Relaxed point defects in ZrMnO4 (P2/c)

Each is one defect in a periodic cell, named by the atoms that it adds and removes. Nearby atoms may have rearranged, and its site needn't be the most stable one. Unless it was free, the lattice is the bulk crystal's, which may come from another functional.

One O vacancy (Mn16O63Zr16), relaxed in r2SCAN:
95
Lattice="0.8259 0 -10.0324 -8.2749 0 -14.3397 -8.2749 10.3927 -14.3397" pbc="T T T"
O -14.766 10.119 -36.296
Zr -13.878 8.948 -32.603
O -15.228 9.996 -31.312
O -12.848 8.304 -30.94
Mn -11.689 9.548 -30.259
O -10.52 8.301 -29.61
O -10.667 5.638 -29.225
O -12.904 9.988 -28.846
O -13.05 7.334 -28.441
Zr -9.51 8.94 -27.937
Mn -11.855 6.084 -27.801
Zr -14.294 8.946 -27.594
O -10.729 7.325 -27.105
O -10.84 4.841 -26.737
O -10.892 9.992 -26.67
O -13.256 8.287 -25.938
Zr -9.735 6.623 -25.423
Mn -12.095 9.535 -25.267
O -10.964 8.255 -24.608
O -8.563 4.801 -24.256
O -8.651 9.928 -24.309
O -11.022 5.602 -24.091
O -13.331 10.011 -23.855
O -8.725 2.126 -23.775
O -8.69 7.307 -23.782
O -13.43 7.347 -23.418
Mn -7.623 0.809 -23.077
Mn -7.545 6.03 -23.128
Zr -9.963 3.751 -23.003
Zr -9.934 8.916 -22.951
Mn -12.279 6.049 -22.777
O -6.375 7.261 -22.423
O -6.629 4.635 -22.153
O -11.131 7.314 -22.082
O -11.305 4.771 -21.684
O -8.746 5.609 -21.711
O -11.312 9.969 -21.652
O -8.921 3.084 -21.309
O -8.886 8.293 -21.278
Mn -7.762 4.321 -20.654
Mn -7.754 9.547 -20.577
Zr -10.105 6.66 -20.44
O -6.609 3.032 -19.986
O -6.58 8.291 -19.941
O -6.754 5.597 -19.561
O -6.753 0.392 -19.453
O -8.953 4.783 -19.216
O -8.963 9.973 -19.178
O -9.116 2.107 -18.763
O -9.109 7.305 -18.769
Zr -5.588 3.78 -18.305
Mn -7.967 0.851 -18.072
Mn -7.954 6.043 -18.121
Zr -10.325 3.762 -17.934
O -6.813 2.111 -17.413
O -6.792 7.302 -17.447
O -4.407 0.43 -17.008
O -6.957 4.772 -17.028
O -4.406 5.63 -17.046
O -9.155 5.604 -16.703
O -4.596 3.125 -16.622
O -9.328 3.087 -16.262
O -9.308 8.259 -16.274
Mn -3.399 4.364 -15.987
Zr -5.816 1.439 -15.756
Zr -5.769 6.673 -15.776
Mn -8.18 4.349 -15.606
Mn -8.201 9.532 -15.579
O -2.251 3.107 -15.285
O -7.024 8.292 -14.907
O -2.415 0.425 -14.837
O -7.061 3.076 -14.836
O -4.594 4.852 -14.586
O -7.179 0.421 -14.451
O -7.157 5.62 -14.53
O -4.782 2.129 -14.116
Mn -3.622 0.866 -13.425
Zr -5.914 3.87 -13.373
O -2.481 2.125 -12.761
O -4.855 5.552 -12.087
O -4.814 0.426 -11.996
O -5.354 2.963 -11.683
Zr -1.445 1.442 -11.089
Mn -3.859 4.236 -11.058
Zr -6.137 6.643 -10.711
Zr -6.122 1.398 -10.611
O -2.698 3.03 -10.293
O -2.821 0.382 -9.802
O -5.078 4.845 -9.515
O -5.153 2.116 -9.055
Mn -4.001 0.83 -8.378
O -2.873 2.099 -7.746
O -0.515 0.393 -7.326
Zr -1.866 1.462 -6.07
O -0.912 0.403 -2.353
